Relaxed structures: Cmcm TiSi2(010) on P42/nmc HfO2(001)

1 cell of TiSi2(010) on 1 of HfO2(001), with [100] along [100]; the film is strained by +1.2% and +0.0% in the plane and −0.3% along its normal. The learned potential PET-MAD placed the film on the substrate, for up to three pairs of terminations. DFT then relaxed up to 6 Å on each side of the interface, with the rest of the substrate held and the rest of the film rigid, and the same atoms of each slab alone.

The strained slab of Cmcm TiSi2(010) alone (8 Si and 4 Ti atoms), relaxed in r2SCAN+rVV10:
12
Lattice="3.5642 0 0 0 3.5642 0 0 0 25.6" pbc="T T F"
Ti 3.428 1.86 7.129
Si 1.646 0.078 7.285
Si 1.646 1.86 9.029
Ti 3.429 0.078 9.722
Si 1.647 0.079 11.698
Si 3.429 1.86 11.69
Ti 1.647 1.861 13.674
Si 3.429 0.078 14.282
Si 3.428 1.858 15.904
Ti 1.645 0.077 16.375
Si 3.432 0.077 18.401
Si 1.645 1.857 18.386

The interface (7 Hf, 14 O, 8 Si and 4 Ti atoms), relaxed in r2SCAN+rVV10:
33
Lattice="3.5642 0 0 0 3.5642 0 0 0 44.8" pbc="T T F"
O 1.755 0.008 6.971
Hf 1.76 1.789 7.915
O 3.543 1.791 8.848
O 1.761 0.007 9.58
Hf 3.541 0.001 10.553
O 3.56 1.783 11.551
O 1.784 0 12.149
Hf 1.782 1.782 13.163
O 0 1.782 14.201
O 1.782 0 14.7
Hf 0 0 15.739
O 0 1.782 16.777
O 1.782 0 17.277
Hf 1.782 1.782 18.315
O 0 1.78 19.332
O 1.774 3.563 19.908
Hf 0 0.007 20.915
O 3.473 1.788 21.896
O 1.671 0.006 22.582
Hf 1.681 1.788 23.531
O 3.463 1.785 24.433
Si 1.679 0.002 26.271
Ti 3.461 1.784 26.513
Si 3.46 0.001 28.537
Si 1.678 1.783 28.537
Ti 1.678 0.001 30.549
Si 3.46 1.784 31.125
Si 1.678 1.782 32.703
Ti 3.462 3.563 33.264
Si 1.682 0.001 35.265
Si 3.466 1.784 35.278
Ti 1.683 1.778 37.233
Si 3.465 3.559 37.799

The strained slab of Cmcm TiSi2(010) alone (8 Si and 4 Ti atoms), relaxed in r2SCAN+rVV10:
12
Lattice="3.5642 0 0 0 3.5642 0 0 0 25.6" pbc="T T F"
Si 1.697 3.555 7.003
Ti 3.479 1.773 7.469
Si 1.697 1.774 9.435
Si 3.479 3.556 9.428
Ti 1.697 3.555 11.424
Si 3.479 1.774 12.018
Si 1.697 1.772 13.596
Ti 3.481 3.553 14.157
Si 3.485 1.774 16.17
Si 1.701 3.555 16.157
Ti 1.702 1.768 18.125
Si 3.484 3.549 18.692

The interface (7 Hf, 14 O, 8 Si and 4 Ti atoms), relaxed in r2SCAN+rVV10:
33
Lattice="3.5642 0 0 0 3.5642 0 0 0 44.8" pbc="T T F"
O 1.755 0.008 7.245
Hf 1.76 1.789 8.19
O 3.543 1.791 9.123
O 1.761 0.007 9.854
Hf 3.541 0.001 10.828
O 3.56 1.783 11.826
O 1.784 0 12.424
Hf 1.782 1.782 13.438
O 0 1.782 14.476
O 1.782 0 14.975
Hf 0 0 16.014
O 0 1.782 17.052
O 1.782 0 17.552
Hf 1.782 1.782 18.59
O 3.564 1.749 19.619
O 1.781 3.534 20.157
Hf 3.564 0.013 21.183
O 3.553 1.79 22.198
O 1.77 0.04 22.764
Hf 1.774 1.791 23.745
O 3.553 2.264 24.651
Si 1.848 0.571 26.362
Si 0.206 2.369 26.365
Ti 0.03 0.603 28.261
Si 1.809 2.384 28.922
Si 0.023 2.382 30.52
Ti 1.806 0.601 31.03
Si 0.024 0.602 33.011
Si 1.804 2.385 33.014
Ti 0.023 2.381 34.967
Si 1.805 0.599 35.622
Si 0.021 0.599 37.351
Ti 1.803 2.381 37.52

The strained slab of Cmcm TiSi2(010) alone (8 Si and 4 Ti atoms), relaxed in r2SCAN+rVV10:
12
Lattice="3.5642 0 0 0 3.5642 0 0 0 25.6" pbc="T T F"
Si 1.804 0.586 7.108
Si 0.022 2.368 7.087
Ti 0.022 0.586 9.201
Si 1.804 2.368 9.653
Si 0.022 2.368 11.298
Ti 1.804 0.586 11.915
Si 0.022 0.588 13.895
Si 1.803 2.37 13.898
Ti 0.022 2.366 15.852
Si 1.803 0.584 16.506
Si 0.019 0.584 18.236
Ti 1.802 2.366 18.404
